Relaxed structures from a DFT study of Al at the coincidence interface of Ru(0001) with β-Si3N4(0001)

They can include metastable forms and reference structures, such as a clean host or a free molecule. Learned potentials proposed many of the starting structures, and made any amorphous part.

A periodic cell (AlN96Ru149Si72), relaxed in r2SCAN with the first 67 atoms held:
318
Lattice="13.5215 0 0 -6.7608 11.71 0 0 0 24.551" pbc="T T T"
Ru 2.24 0.791 0.638
Ru 4.955 5.45 0.638
Ru -3.128 5.488 0.618
Ru -0.438 5.472 0.638
Ru 6.314 7.772 0.618
Ru -3.189 10.163 0.618
Ru 4.944 0.763 0.735
Ru -0.457 0.888 0.662
Ru -1.814 3.144 0.735
Ru 6.22 3.066 0.662
Ru 9.002 3.11 0.68
Ru 7.588 5.405 0.707
Ru -1.715 7.775 0.707
Ru 0.995 7.759 0.662
Ru 3.627 7.806 0.735
Ru -0.434 10.147 0.68
Ru -5.877 10.243 0.707
Ru 4.95 10.166 0.68
Ru 7.614 0.785 0.839
Ru 10.392 0.82 0.839
Ru 3.578 3.05 0.823
Ru 0.849 3.183 0.823
Ru 2.329 5.48 0.823
Ru -4.508 7.808 0.788
Ru 2.273 10.108 0.839
N 11.282 1.07 21.818
N 2.063 1.39 21.819
N 6.953 1.432 21.818
N 4.525 4.998 21.819
N 0.169 5.326 21.819
N 8.827 5.316 21.804
N -2.257 8.893 21.804
N 2.044 9.211 21.818
N 6.948 9.215 21.804
Si 9.543 3.704 21.879
Si -1.563 5.524 21.944
Si 5.563 6.399 21.944
Si 5.194 9.401 21.879
Si -1.219 10.318 21.879
Si -4.003 11.5 21.944
N 4.497 0.027 22.009
Si 5.221 1.648 21.953
Si -1.186 2.462 21.953
N -2.228 3.9 22.009
Si 2.723 7.603 21.953
N 4.488 7.787 22.009
N 9.013 0.001 23.216
Si 10.805 0.17 23.215
Si 7.971 1.469 23.215
N 8.974 2.833 23.203
N 2.252 3.904 23.213
Si 8.375 6.158 23.232
N -4.508 7.808 23.184
Si -2.761 8.08 23.232
Si 7.904 9.185 23.232
Si 1.502 10.075 23.215
N -0.181 10.261 23.203
N 4.724 10.329 23.203
Si 1.597 2.174 23.281
Si 4.079 4.202 23.281
Si 1.082 5.337 23.281
N -0.166 2.264 23.372
N 4.882 2.631 23.372
N -2.109 6.414 23.38
N 6.606 6.427 23.38
N 2.041 6.818 23.372
N -4.501 10.583 23.38
Ru 10.338 3.917 2.736
Ru 4.984 8.603 2.738
Ru -1.805 10.898 2.736
Ru 0.915 1.54 2.776
Ru 3.593 1.506 2.808
Ru 6.289 1.567 2.789
Ru 11.732 1.573 2.798
Ru -0.492 3.938 2.804
Ru 2.251 3.902 2.822
Ru 4.966 3.923 2.78
Ru 7.651 3.887 2.763
Ru -1.827 6.232 2.842
Ru 0.877 6.242 2.78
Ru 9.01 6.2 2.757
Ru 3.656 6.262 2.809
Ru 6.311 6.267 2.844
Ru -3.117 8.606 2.757
Ru -0.432 8.586 2.763
Ru 2.257 8.565 2.786
Ru 7.623 8.61 2.757
Ru -4.489 10.915 2.843
Ru 6.299 10.943 2.764
Ru 8.993 1.581 2.861
Ru 0.893 10.9 2.863
Ru 3.634 10.936 2.86
Ru 2.246 0.772 4.912
Ru 4.957 0.767 4.933
Ru 7.641 0.776 4.933
Ru 10.365 0.789 4.934
Ru 13.063 0.779 4.927
Ru 0.882 3.108 4.939
Ru 3.612 3.11 4.93
Ru 6.306 3.113 4.928
Ru 9.013 3.136 4.932
Ru 11.704 3.116 4.934
Ru -0.456 5.464 4.91
Ru 2.25 5.473 4.929
Ru 4.959 5.458 4.912
Ru 7.663 5.451 4.908
Ru 10.351 5.45 4.918
Ru -1.804 7.809 4.901
Ru 0.899 7.801 4.926
Ru 3.605 7.81 4.936
Ru 6.299 7.814 4.925
Ru 9.011 7.803 4.902
Ru -3.148 10.142 4.921
Ru -0.474 10.135 4.925
Ru 2.258 10.127 4.931
Ru 4.97 10.13 4.938
Ru 7.647 10.142 4.905
Ru 9.017 6.253 7.043
Ru -3.174 8.576 7.042
Ru 7.669 8.568 7.047
Ru 11.726 1.537 7.108
Ru 0.896 1.559 7.088
Ru 3.603 1.574 7.096
Ru 6.309 1.574 7.092
Ru 9.012 1.555 7.085
Ru -0.441 3.883 7.085
Ru 2.248 3.895 7.054
Ru 4.95 3.892 7.092
Ru 7.669 3.89 7.072
Ru 10.369 3.88 7.071
Ru -1.808 6.246 7.082
Ru 0.904 6.234 7.088
Ru 3.584 6.229 7.095
Ru 6.312 6.232 7.082
Ru -0.458 8.587 7.064
Ru 2.23 8.57 7.089
Ru 4.939 8.583 7.08
Ru -4.52 10.92 7.086
Ru -1.8 10.936 7.071
Ru 0.892 10.923 7.088
Ru 3.602 10.906 7.074
Ru 6.299 10.914 7.069
Ru 10.344 5.462 9.142
Ru -1.834 7.858 9.15
Ru -3.161 10.123 9.15
Ru 7.62 10.086 9.15
Ru 10.374 0.75 9.208
Ru 2.242 0.79 9.166
Ru 4.956 0.843 9.21
Ru 7.656 0.779 9.208
Ru 13.057 0.751 9.243
Ru -1.745 3.063 9.194
Ru 6.32 3.148 9.25
Ru 9.022 3.096 9.216
Ru -0.434 5.444 9.159
Ru 4.933 5.439 9.166
Ru 7.725 5.445 9.152
Ru 0.85 7.783 9.242
Ru 3.533 7.759 9.21
Ru 6.318 7.801 9.152
Ru 9.01 7.793 9.228
Ru -0.451 10.143 9.209
Ru 2.231 10.128 9.204
Ru 4.939 10.145 9.226
Ru 0.882 3.077 9.271
Ru 3.63 3.129 9.265
Ru 2.216 5.471 9.267
Ru 6.359 6.246 11.11
Ru -1.848 6.274 11.106
Ru -4.522 10.872 11.115
Ru 10.504 3.889 11.217
Ru 4.896 8.46 11.215
Ru -1.881 11.027 11.218
Ru 9.007 1.523 11.259
Ru 6.432 1.625 11.284
Ru 2.244 3.888 11.261
Ru 7.702 3.976 11.32
Ru 9.045 6.173 11.306
Ru -3.12 8.627 11.308
Ru -0.559 8.55 11.328
Ru 2.111 8.625 11.278
Ru 7.607 8.57 11.308
Ru 3.52 10.827 11.287
Ru 6.39 10.802 11.34
Ru 0.927 10.964 11.256
Al 11.697 1.267 11.434
Ru 0.975 1.498 11.356
Ru 3.554 1.644 11.385
Ru -0.364 3.849 11.398
Ru 4.968 3.978 11.358
Ru 3.547 6.14 11.39
Ru 0.809 6.189 11.361
N 2.103 1.4 13.231
N 4.517 5.044 13.223
N 0.155 5.302 13.232
N 8.679 5.3 13.226
N -2.135 8.778 13.223
N 7.011 9.383 13.216
N 11.373 1.257 13.318
N 6.827 1.395 13.322
Si 5.118 1.56 13.326
Si 9.392 3.739 13.308
Si -1.576 5.617 13.284
Si 5.64 6.399 13.283
Si 2.883 7.573 13.323
N 2.199 9.158 13.306
Si 5.297 9.558 13.303
Si -1.136 10.176 13.307
Si -4.042 11.461 13.283
Si -1.175 2.677 13.38
N 11.149 4.008 13.375
N 4.648 7.9 13.358
N -2.245 11.573 13.356
N 9.045 0.032 14.537
N 2.267 3.922 14.523
Si 10.802 0.301 14.622
Si 7.932 1.409 14.623
Si 1.589 2.312 14.633
Si 4.002 4.13 14.618
Si 1.213 5.32 14.621
Si 8.29 6.221 14.639
N -4.499 7.823 14.574
Si -2.744 7.99 14.639
Si 8.001 9.26 14.634
Si 1.625 10.095 14.619
N 4.678 2.505 14.721
N 8.947 2.848 14.707
N -2.033 6.413 14.75
N 6.566 6.397 14.745
N 2.273 6.727 14.717
N -0.136 10.242 14.703
N 4.764 10.396 14.705
N -4.504 10.661 14.746
N -0.15 2.558 14.765
N 4.53 0.014 16.108
N 11.286 1.078 16.125
N 2.038 1.443 16.106
N 6.984 1.437 16.11
Si 5.233 1.635 16.139
Si 9.508 3.727 16.119
N -2.247 3.912 16.119
N 4.52 4.954 16.097
N 8.791 5.344 16.091
N 0.238 5.36 16.099
Si -1.523 5.527 16.145
Si 5.546 6.398 16.143
Si 2.753 7.633 16.139
N 4.509 7.833 16.107
N -2.235 8.862 16.091
N 2.057 9.252 16.108
N 6.992 9.26 16.087
Si 5.234 9.456 16.112
Si -1.187 10.287 16.114
Si -3.991 11.541 16.145
Si -1.192 2.496 16.168
N 9.023 0.013 17.527
Si 10.781 0.207 17.539
Si 7.976 1.437 17.536
Si 1.55 2.299 17.546
N 2.262 3.916 17.522
Si 4.019 4.104 17.537
Si 1.219 5.344 17.539
Si 8.303 6.203 17.529
N -4.5 7.818 17.517
Si -2.742 8.007 17.527
Si 7.98 9.247 17.526
Si 1.553 10.105 17.537
N -0.208 2.473 17.6
N 4.75 2.494 17.578
N 9.003 2.879 17.553
N -2.008 6.395 17.579
N 6.54 6.374 17.578
N 2.247 6.782 17.576
N -0.21 10.272 17.554
N 4.753 10.306 17.553
N -4.511 10.688 17.577
N 4.51 0.009 19.027
N 11.291 1.044 18.986
N 2.025 1.43 18.987
N 6.986 1.458 18.978
Si 5.226 1.627 19.024
Si -1.204 2.484 19.036
Si 9.517 3.723 18.99
N -2.247 3.913 19.032
N 4.525 4.947 18.983
N 8.78 5.334 18.967
N 0.228 5.359 18.982
Si -1.533 5.528 19.022
Si 5.553 6.386 19.022
Si 2.752 7.624 19.025
N 4.511 7.812 19.027
N -2.235 8.85 18.968
N 2.019 9.233 18.979
N 6.989 9.262 18.964
Si 5.226 9.429 18.987
Si -1.207 10.292 18.988
Si -4.006 11.529 19.024
N 9.015 0.004 20.439
Si 10.778 0.184 20.408
Si 7.977 1.441 20.407
Si 1.542 2.291 20.421
N 9.019 2.871 20.418
N 2.255 3.909 20.442
Si 4.014 4.098 20.416
Si 1.211 5.336 20.418
Si 8.299 6.199 20.398
N -4.506 7.811 20.416
Si -2.751 7.997 20.396
Si 7.977 9.238 20.396
Si 1.53 10.097 20.408
N -0.229 10.284 20.42
N 4.735 10.277 20.419
N -0.213 2.467 20.477
N 4.739 2.49 20.469
N -2.027 6.386 20.467
N 6.542 6.378 20.468
N 2.242 6.768 20.468
N -4.51 10.669 20.465

A periodic cell (N96Ru150Si72), relaxed in r2SCAN with the first 67 atoms held:
318
Lattice="13.5215 0 0 -6.7608 11.71 0 0 0 24.551" pbc="T T T"
Ru 2.24 0.791 0.638
Ru 4.955 5.45 0.638
Ru -3.128 5.488 0.618
Ru -0.438 5.472 0.638
Ru 6.314 7.772 0.618
Ru -3.189 10.163 0.618
Ru 4.944 0.763 0.735
Ru -0.457 0.888 0.662
Ru -1.814 3.144 0.735
Ru 6.22 3.066 0.662
Ru 9.002 3.11 0.68
Ru 7.588 5.405 0.707
Ru -1.715 7.775 0.707
Ru 0.995 7.759 0.662
Ru 3.627 7.806 0.735
Ru -0.434 10.147 0.68
Ru -5.877 10.243 0.707
Ru 4.95 10.166 0.68
Ru 7.614 0.785 0.839
Ru 10.392 0.82 0.839
Ru 3.578 3.05 0.823
Ru 0.849 3.183 0.823
Ru 2.329 5.48 0.823
Ru -4.508 7.808 0.788
Ru 2.273 10.108 0.839
N 11.282 1.07 21.818
N 2.063 1.39 21.819
N 6.953 1.432 21.818
N 4.525 4.998 21.819
N 0.169 5.326 21.819
N 8.827 5.316 21.804
N -2.257 8.893 21.804
N 2.044 9.211 21.818
N 6.948 9.215 21.804
Si 9.543 3.704 21.879
Si -1.563 5.524 21.944
Si 5.563 6.399 21.944
Si 5.194 9.401 21.879
Si -1.219 10.318 21.879
Si -4.003 11.5 21.944
N 4.497 0.027 22.009
Si 5.221 1.648 21.953
Si -1.186 2.462 21.953
N -2.228 3.9 22.009
Si 2.723 7.603 21.953
N 4.488 7.787 22.009
N 9.013 0.001 23.216
Si 10.805 0.17 23.215
Si 7.971 1.469 23.215
N 8.974 2.833 23.203
N 2.252 3.904 23.213
Si 8.375 6.158 23.232
N -4.508 7.808 23.184
Si -2.761 8.08 23.232
Si 7.904 9.185 23.232
Si 1.502 10.075 23.215
N -0.181 10.261 23.203
N 4.724 10.329 23.203
Si 1.597 2.174 23.281
Si 4.079 4.202 23.281
Si 1.082 5.337 23.281
N -0.166 2.264 23.372
N 4.882 2.631 23.372
N -2.109 6.414 23.38
N 6.606 6.427 23.38
N 2.041 6.818 23.372
N -4.501 10.583 23.38
Ru 10.341 3.921 2.737
Ru 4.986 8.603 2.737
Ru -1.803 10.901 2.737
Ru 0.916 1.543 2.779
Ru 3.597 1.51 2.808
Ru 6.291 1.57 2.788
Ru 11.736 1.579 2.789
Ru -0.492 3.94 2.808
Ru 2.254 3.905 2.82
Ru 4.968 3.927 2.78
Ru 7.651 3.891 2.764
Ru -1.825 6.236 2.845
Ru 0.879 6.246 2.78
Ru 9.013 6.203 2.758
Ru 3.658 6.265 2.809
Ru 6.314 6.271 2.843
Ru -3.115 8.609 2.758
Ru -0.431 8.588 2.764
Ru 2.259 8.568 2.787
Ru 7.626 8.614 2.757
Ru -4.486 10.918 2.844
Ru 6.302 10.948 2.764
Ru 8.995 1.583 2.865
Ru 0.895 10.903 2.864
Ru 3.634 10.941 2.864
Ru -0.453 0.784 4.927
Ru 2.251 0.779 4.911
Ru 4.962 0.773 4.936
Ru 7.647 0.78 4.935
Ru 10.37 0.796 4.934
Ru 0.888 3.118 4.926
Ru 3.618 3.117 4.928
Ru 6.31 3.122 4.928
Ru 9.015 3.145 4.925
Ru 11.708 3.123 4.936
Ru -0.453 5.471 4.911
Ru 2.254 5.48 4.928
Ru 4.963 5.465 4.912
Ru 7.666 5.458 4.907
Ru 10.357 5.455 4.924
Ru -4.508 7.808 4.906
Ru -1.8 7.817 4.904
Ru 0.903 7.808 4.928
Ru 3.61 7.817 4.935
Ru 6.304 7.82 4.922
Ru -3.143 10.147 4.922
Ru -0.47 10.142 4.926
Ru 2.262 10.137 4.934
Ru 4.974 10.136 4.925
Ru 7.652 10.15 4.907
Ru 2.256 3.907 7.046
Ru 9.022 6.265 7.048
Ru -3.169 8.587 7.047
Ru 7.676 8.578 7.047
Ru 0.902 1.57 7.093
Ru 3.612 1.584 7.096
Ru 6.316 1.586 7.092
Ru 9.023 1.565 7.091
Ru 11.739 1.552 7.092
Ru -0.434 3.892 7.096
Ru 4.956 3.902 7.092
Ru 7.673 3.903 7.07
Ru 10.376 3.889 7.073
Ru 0.909 6.247 7.092
Ru 3.59 6.242 7.095
Ru 6.319 6.243 7.082
Ru -1.798 6.256 7.081
Ru -0.451 8.599 7.068
Ru 2.237 8.583 7.091
Ru 4.943 8.592 7.074
Ru -4.511 10.93 7.082
Ru -1.792 10.947 7.073
Ru 0.9 10.937 7.088
Ru 3.606 10.928 7.09
Ru 6.305 10.927 7.067
Ru -0.426 0.748 9.249
Ru 2.251 0.807 9.162
Ru 7.667 0.797 9.218
Ru 10.378 0.774 9.218
Ru 4.966 0.855 9.213
Ru -1.743 3.084 9.212
Ru 9.019 3.114 9.213
Ru 6.33 3.163 9.249
Ru -0.427 5.458 9.164
Ru 4.941 5.453 9.163
Ru 7.728 5.458 9.155
Ru 10.353 5.471 9.15
Ru -4.506 7.809 9.235
Ru 0.862 7.807 9.249
Ru 3.541 7.779 9.212
Ru 6.322 7.818 9.151
Ru -1.826 7.867 9.154
Ru -3.151 10.136 9.151
Ru 2.241 10.147 9.218
Ru 7.623 10.099 9.154
Ru -0.443 10.158 9.21
Ru 4.949 10.155 9.212
Ru 0.903 3.092 9.265
Ru 3.636 3.141 9.266
Ru 2.225 5.484 9.265
Ru -1.839 6.28 11.111
Ru 6.365 6.267 11.112
Ru -4.515 10.882 11.111
Ru 10.501 3.914 11.221
Ru 4.901 8.474 11.222
Ru -1.87 11.039 11.221
Ru 11.728 1.423 11.288
Ru 9.044 1.51 11.269
Ru 6.433 1.642 11.288
Ru 2.256 3.905 11.261
Ru 7.693 4.005 11.334
Ru 9.045 6.193 11.309
Ru -3.115 8.642 11.312
Ru -0.548 8.57 11.325
Ru 7.6 8.595 11.311
Ru 2.13 8.655 11.288
Ru 3.549 10.938 11.267
Ru 6.385 10.859 11.329
Ru 0.935 10.98 11.265
Ru 0.973 1.509 11.359
Ru 3.569 1.658 11.383
Ru -0.343 3.902 11.385
Ru 4.975 3.994 11.357
Ru 0.825 6.221 11.357
Ru 3.547 6.166 11.38
N 2.102 1.389 13.223
N 4.51 5.03 13.223
N 0.152 5.295 13.222
N 8.664 5.285 13.224
N -2.153 8.768 13.228
N 7.006 9.37 13.227
N 11.31 1.213 13.323
N 6.817 1.384 13.323
Si 5.108 1.55 13.33
Si -1.213 2.611 13.329
Si 9.376 3.722 13.31
Si -1.584 5.59 13.283
Si 5.631 6.385 13.283
Si 2.866 7.554 13.33
N 2.158 9.118 13.323
Si 5.297 9.536 13.31
Si -1.153 10.163 13.312
Si -4.048 11.45 13.283
N 11.139 3.978 13.358
N 4.635 7.882 13.358
N -2.253 11.564 13.359
N 2.254 3.905 14.519
N 9.014 0.001 14.552
Si 10.766 0.257 14.627
Si 7.917 1.39 14.628
Si 1.569 2.296 14.619
Si 3.99 4.116 14.619
Si 1.203 5.302 14.619
Si 8.279 6.206 14.639
N -4.508 7.807 14.578
Si -2.754 7.972 14.641
Si 7.995 9.245 14.64
Si 1.6 10.067 14.628
N -0.176 2.52 14.724
N 4.669 2.493 14.725
N 8.934 2.83 14.708
N -2.045 6.391 14.746
N 6.556 6.383 14.746
N 2.269 6.702 14.724
N -0.156 10.226 14.708
N 4.744 10.367 14.708
N -4.512 10.649 14.746
N 4.518 0.003 16.111
N 11.268 1.057 16.114
N 2.022 1.432 16.097
N 6.972 1.425 16.115
Si 5.222 1.624 16.143
Si -1.205 2.474 16.143
Si 9.498 3.712 16.118
N 11.264 3.894 16.111
N 4.51 4.941 16.097
N 0.228 5.341 16.097
N 8.782 5.329 16.091
Si -1.534 5.509 16.144
Si 5.536 6.382 16.144
Si 2.744 7.615 16.143
N 4.5 7.816 16.111
N -2.245 8.846 16.092
N 2.041 9.231 16.115
N 6.984 9.248 16.091
Si 5.225 9.437 16.117
Si -1.202 10.275 16.118
Si -4.003 11.532 16.144
N 9.014 0.001 17.53
Si 10.771 0.195 17.539
Si 7.967 1.426 17.539
Si 1.538 2.289 17.538
N 2.253 3.905 17.521
Si 4.01 4.093 17.538
Si 1.211 5.332 17.538
Si 8.296 6.192 17.528
N -4.508 7.808 17.519
Si -2.75 7.994 17.529
Si 7.973 9.237 17.529
Si 1.542 10.092 17.539
N -0.22 2.46 17.581
N 4.741 2.485 17.581
N 8.996 2.867 17.554
N -2.016 6.381 17.578
N 6.533 6.362 17.578
N 2.239 6.769 17.581
N -0.22 10.262 17.554
N 4.744 10.294 17.554
N -4.519 10.679 17.578
N 4.504 0.003 19.029
N 11.287 1.036 18.981
N 2.017 1.424 18.983
N 6.981 1.452 18.981
Si 5.22 1.621 19.026
Si -1.208 2.477 19.026
Si 9.512 3.716 18.989
N -2.251 3.905 19.029
N 4.519 4.94 18.983
N 0.222 5.35 18.983
N 8.776 5.326 18.967
Si -1.538 5.52 19.022
Si 5.548 6.379 19.022
Si 2.747 7.616 19.026
N 4.506 7.805 19.029
N -2.24 8.842 18.967
N 2.013 9.225 18.981
N 6.984 9.255 18.967
Si 5.22 9.422 18.989
Si -1.213 10.286 18.989
Si -4.012 11.524 19.023
N 9.013 0.001 20.439
Si 10.776 0.181 20.408
Si 7.976 1.438 20.408
Si 1.538 2.287 20.418
N 9.018 2.867 20.42
N 2.252 3.905 20.441
Si 4.011 4.095 20.418
Si 1.208 5.332 20.418
Si 8.296 6.195 20.397
N -4.508 7.808 20.417
Si -2.753 7.993 20.397
Si 7.975 9.235 20.397
Si 1.528 10.094 20.408
N -0.231 10.281 20.42
N 4.733 10.274 20.419
N -0.217 2.463 20.47
N 4.736 2.487 20.47
N -2.03 6.382 20.466
N 6.54 6.374 20.466
N 2.239 6.764 20.47
N -4.513 10.667 20.466

A slab (AlN96Ru149Si72), relaxed in r2SCAN with the first 67 atoms held:
318
Lattice="13.5215 0 0 -6.7608 11.71 0 0 0 35.77" pbc="T T F"
N 11.282 1.07 15.294
N 2.063 1.39 15.295
N 6.953 1.432 15.294
N 4.525 4.998 15.295
N 0.169 5.326 15.295
N 8.827 5.316 15.28
N -2.257 8.893 15.28
N 2.044 9.211 15.294
N 6.948 9.215 15.28
Si 5.221 1.648 15.429
Si -1.186 2.462 15.429
Si 9.543 3.704 15.356
Si -1.563 5.524 15.421
Si 5.563 6.399 15.421
Si 2.723 7.604 15.429
Si 5.194 9.401 15.356
Si -1.219 10.318 15.356
Si -4.003 11.5 15.421
N 4.496 0.027 15.486
N -2.228 3.9 15.486
N 4.488 7.787 15.486
N 9.013 0.001 16.692
Si 10.805 0.17 16.692
Si 7.971 1.469 16.692
N 8.974 2.833 16.679
N 2.252 3.904 16.69
Si 8.375 6.158 16.708
N -4.508 7.808 16.66
Si -2.761 8.08 16.708
Si 7.904 9.185 16.708
Si 1.502 10.075 16.692
N -0.181 10.261 16.679
N 4.724 10.329 16.679
Si 1.597 2.174 16.758
N -0.166 2.264 16.848
N 4.882 2.631 16.848
Si 4.079 4.202 16.758
Si 1.082 5.337 16.758
N 2.041 6.818 16.848
N -2.109 6.414 16.856
N 6.606 6.427 16.856
N -4.501 10.583 16.856
Ru -3.128 5.488 18.645
Ru 6.313 7.772 18.645
Ru -3.189 10.163 18.645
Ru 2.24 0.791 18.666
Ru -0.457 0.888 18.69
Ru 6.22 3.066 18.69
Ru 9.002 3.11 18.708
Ru 4.955 5.45 18.666
Ru 7.588 5.405 18.734
Ru -0.438 5.472 18.666
Ru -1.716 7.775 18.734
Ru 0.995 7.76 18.69
Ru -0.434 10.147 18.708
Ru -5.877 10.243 18.734
Ru 4.95 10.166 18.708
Ru 4.944 0.763 18.763
Ru 3.578 3.05 18.85
Ru -1.814 3.144 18.763
Ru 0.849 3.183 18.85
Ru 2.329 5.48 18.85
Ru -4.508 7.808 18.815
Ru 3.627 7.806 18.763
Ru 7.614 0.785 18.866
Ru 10.392 0.82 18.866
Ru 2.272 10.108 18.866
N 4.504 0.002 6.499
N -2.253 3.906 6.499
N 4.506 7.806 6.499
N 11.256 1.064 6.699
N 2.05 1.436 6.705
N 6.972 1.413 6.699
N 4.492 4.963 6.705
N 0.216 5.314 6.705
N 8.81 5.338 6.693
N -2.267 8.867 6.693
N 2.051 9.238 6.699
N 6.976 9.219 6.693
Si 2.808 0.046 6.944
Si 5.39 1.45 6.944
Si 12.079 2.415 6.944
Si 9.57 3.948 6.932
Si -1.367 5.352 6.944
Si 5.316 6.315 6.944
Si 2.81 7.849 6.944
Si 5.393 9.256 6.932
Si -1.444 10.219 6.932
Si 10.762 0.187 8.048
Si 7.978 1.423 8.048
Si 8.298 6.202 8.044
Si -2.76 7.992 8.044
Si 7.98 9.23 8.044
Si 1.539 10.103 8.048
N 9.013 0.001 8.075
Si 1.538 2.298 8.056
N 9.059 2.851 8.139
N 2.252 3.905 8.085
Si 4.001 4.089 8.056
Si 1.219 5.326 8.056
N -2.063 6.343 8.15
N 6.522 6.423 8.15
N -4.508 7.808 8.069
N 4.697 10.246 8.139
N -0.238 10.326 8.139
N -4.462 10.658 8.15
N 4.696 2.439 8.153
N -0.238 2.521 8.153
N 2.299 6.753 8.153
N 4.505 0.001 9.552
N 11.294 1.003 9.567
N 1.979 1.429 9.575
N 7.005 1.475 9.567
Si 5.248 1.623 9.622
Si -1.221 2.451 9.622
Si 9.491 3.737 9.605
N -2.255 3.905 9.552
N 4.533 4.905 9.575
N 8.739 5.333 9.561
N 0.245 5.379 9.575
Si -1.512 5.526 9.62
Si 5.539 6.354 9.62
Si 2.731 7.639 9.622
N 4.506 7.807 9.552
N -2.228 8.808 9.561
N 1.98 9.235 9.567
N 7.007 9.283 9.561
Si 5.249 9.43 9.605
Si -1.222 10.257 9.605
Si -4.031 11.544 9.62
N 9.013 0.001 11.018
Si 10.769 0.185 11.004
Si 7.976 1.429 11.004
Si 1.534 2.293 11.012
N -0.229 2.47 11.049
N 4.736 2.473 11.048
N 9.011 2.868 11.026
N 2.252 3.905 11.024
Si 4.007 4.088 11.012
Si 1.216 5.333 11.013
Si 8.294 6.198 10.997
N -2.024 6.376 11.045
N 6.531 6.372 11.045
N 2.251 6.771 11.048
N -4.508 7.808 11.004
Si -2.754 7.99 10.997
Si 7.979 9.236 10.997
Si 1.534 10.099 11.004
N -0.229 10.276 11.026
N 4.736 10.279 11.026
N -4.511 10.676 11.045
N 11.289 1.031 12.449
N 6.984 1.457 12.449
N 8.771 5.327 12.439
N -2.239 8.838 12.439
N 2.007 9.226 12.449
N 6.986 9.258 12.439
N 4.503 0.003 12.496
N 2.009 1.422 12.457
Si 5.223 1.619 12.5
Si -1.212 2.475 12.5
Si 9.512 3.72 12.466
N -2.252 3.906 12.496
N 4.524 4.935 12.457
N 0.224 5.357 12.457
Si -1.535 5.52 12.496
Si 5.546 6.377 12.496
Si 2.747 7.62 12.5
N 4.506 7.804 12.496
Si 5.224 9.419 12.466
Si -1.218 10.284 12.466
Si -4.014 11.526 12.496
N 9.013 0.001 13.916
Si 10.776 0.182 13.881
Si 7.975 1.437 13.881
Si 1.538 2.287 13.894
N -0.219 2.464 13.943
N 4.736 2.485 13.943
N 9.019 2.868 13.893
N 2.252 3.905 13.922
Si 4.011 4.094 13.894
Si 1.209 5.333 13.894
Si 8.296 6.196 13.872
N -2.031 6.381 13.939
N 6.539 6.376 13.939
N 2.241 6.765 13.943
N -4.508 7.808 13.894
Si -2.753 7.993 13.872
Si 7.975 9.235 13.872
Si 1.528 10.094 13.881
N -0.233 10.283 13.893
N 4.732 10.273 13.893
N -4.511 10.667 13.939
Ru 0.914 1.539 20.807
Ru 3.59 1.502 20.829
Ru 6.286 1.567 20.815
Ru 11.733 1.577 20.816
Ru -0.495 3.942 20.828
Ru 4.968 3.925 20.806
Ru 7.65 3.885 20.792
Ru 10.339 3.916 20.767
Ru 0.873 6.242 20.806
Ru 9.007 6.205 20.803
Ru 3.661 6.261 20.828
Ru -3.117 8.605 20.788
Ru -0.435 8.583 20.799
Ru 2.259 8.563 20.817
Ru 4.986 8.6 20.772
Ru 7.626 8.612 20.789
Ru -1.806 10.896 20.767
Ru 6.304 10.945 20.794
Ru 8.991 1.581 20.891
Ru 2.252 3.901 20.854
Ru -1.827 6.236 20.869
Ru 6.313 6.272 20.869
Ru -4.489 10.912 20.869
Ru 0.894 10.898 20.888
Ru 3.633 10.937 20.889
Ru 2.248 0.773 22.945
Ru 0.882 3.119 22.949
Ru 3.619 3.112 22.949
Ru -0.453 5.471 22.943
Ru 2.256 5.484 22.947
Ru 4.962 5.465 22.942
Ru 7.667 5.461 22.937
Ru 10.345 5.459 22.942
Ru -3.143 10.144 22.946
Ru 7.655 10.153 22.94
Ru 4.961 0.765 22.965
Ru 7.646 0.777 22.96
Ru 10.368 0.796 22.96
Ru 13.066 0.785 22.954
Ru 6.306 3.118 22.952
Ru 9.012 3.145 22.967
Ru 11.702 3.128 22.963
Ru -4.508 7.807 22.957
Ru -1.801 7.813 22.95
Ru 0.905 7.809 22.955
Ru 3.616 7.82 22.966
Ru 6.309 7.825 22.956
Ru -0.471 10.139 22.957
Ru 2.265 10.141 22.96
Ru 4.976 10.141 22.957
Ru 0.901 1.561 25.111
Ru 3.604 1.559 25.109
Ru 6.306 1.564 25.114
Ru 9.012 1.565 25.121
Ru 11.722 1.562 25.115
Ru -0.452 3.905 25.112
Ru 2.252 3.905 25.087
Ru 4.956 3.905 25.113
Ru 7.657 3.901 25.099
Ru 10.364 3.902 25.102
Ru -1.802 6.246 25.105
Ru 0.899 6.239 25.113
Ru 3.606 6.24 25.111
Ru 6.306 6.249 25.104
Ru 9.011 6.244 25.115
Ru -3.15 8.588 25.091
Ru -0.457 8.582 25.114
Ru 2.251 8.583 25.116
Ru 4.965 8.586 25.12
Ru 7.656 8.591 25.09
Ru -4.507 10.923 25.12
Ru -1.806 10.923 25.113
Ru 0.903 10.924 25.117
Ru 3.603 10.927 25.117
Ru 6.312 10.928 25.109
Ru 2.253 0.785 27.234
Ru 7.66 0.778 27.241
Ru 10.366 0.777 27.242
Ru 0.904 3.119 27.238
Ru 3.6 3.117 27.238
Ru 6.308 3.122 27.25
Ru 9.011 3.127 27.246
Ru -0.454 5.46 27.238
Ru 2.253 5.467 27.242
Ru 4.958 5.462 27.237
Ru 7.668 5.466 27.204
Ru 10.355 5.468 27.207
Ru -1.81 7.803 27.245
Ru 0.899 7.801 27.25
Ru 6.316 7.803 27.248
Ru 9.012 7.797 27.213
Ru -3.156 10.143 27.245
Ru -0.452 10.145 27.243
Ru 4.959 10.148 27.243
Ru 7.66 10.144 27.243
Ru 4.96 0.774 27.253
Ru 13.068 0.777 27.25
Ru 11.716 3.122 27.253
Ru 3.607 7.803 27.252
Ru 2.252 10.146 27.25
Ru 0.898 1.559 29.29
Ru 3.607 1.554 29.289
Ru 6.329 1.593 29.291
Ru 9.013 1.558 29.297
Ru 11.699 1.591 29.291
Ru -0.445 3.893 29.286
Ru 2.253 3.905 29.282
Ru 4.946 3.892 29.285
Ru 7.643 3.873 29.296
Ru 10.383 3.876 29.297
Ru -1.764 6.237 29.3
Ru 0.862 6.241 29.291
Ru 3.645 6.243 29.291
Ru 6.266 6.237 29.301
Ru -3.144 8.615 29.297
Ru -0.456 8.584 29.298
Ru 2.25 8.585 29.29
Ru 4.963 8.584 29.298
Ru 7.65 8.615 29.296
Ru -4.51 10.94 29.29
Ru -1.824 10.891 29.29
Ru 0.905 10.925 29.29
Ru 3.599 10.926 29.291
Ru 6.329 10.892 29.29
Al 9.011 6.242 29.441
